Relaxed crystal structures

Sc3MnNi8 (R3m), relaxed in r2SCAN:
{"group": "R3m", "cell": {"a": 4.798, "c": 23.556}, "sites": [["Sc", "3a", 0, 0, 0], ["Sc", "3a", 0, 0, 0.1281], ["Sc", "3a", 0, 0, 0.51], ["Mn", "3a", 0, 0, 0.6317], ["Ni", "3a", 0, 0, 0.3166], ["Ni", "3a", 0, 0, 0.8167], ["Ni", "9b", 0.1672, 0.8328, 0.3997], ["Ni", "9b", 0.1675, 0.8325, 0.9006]]}
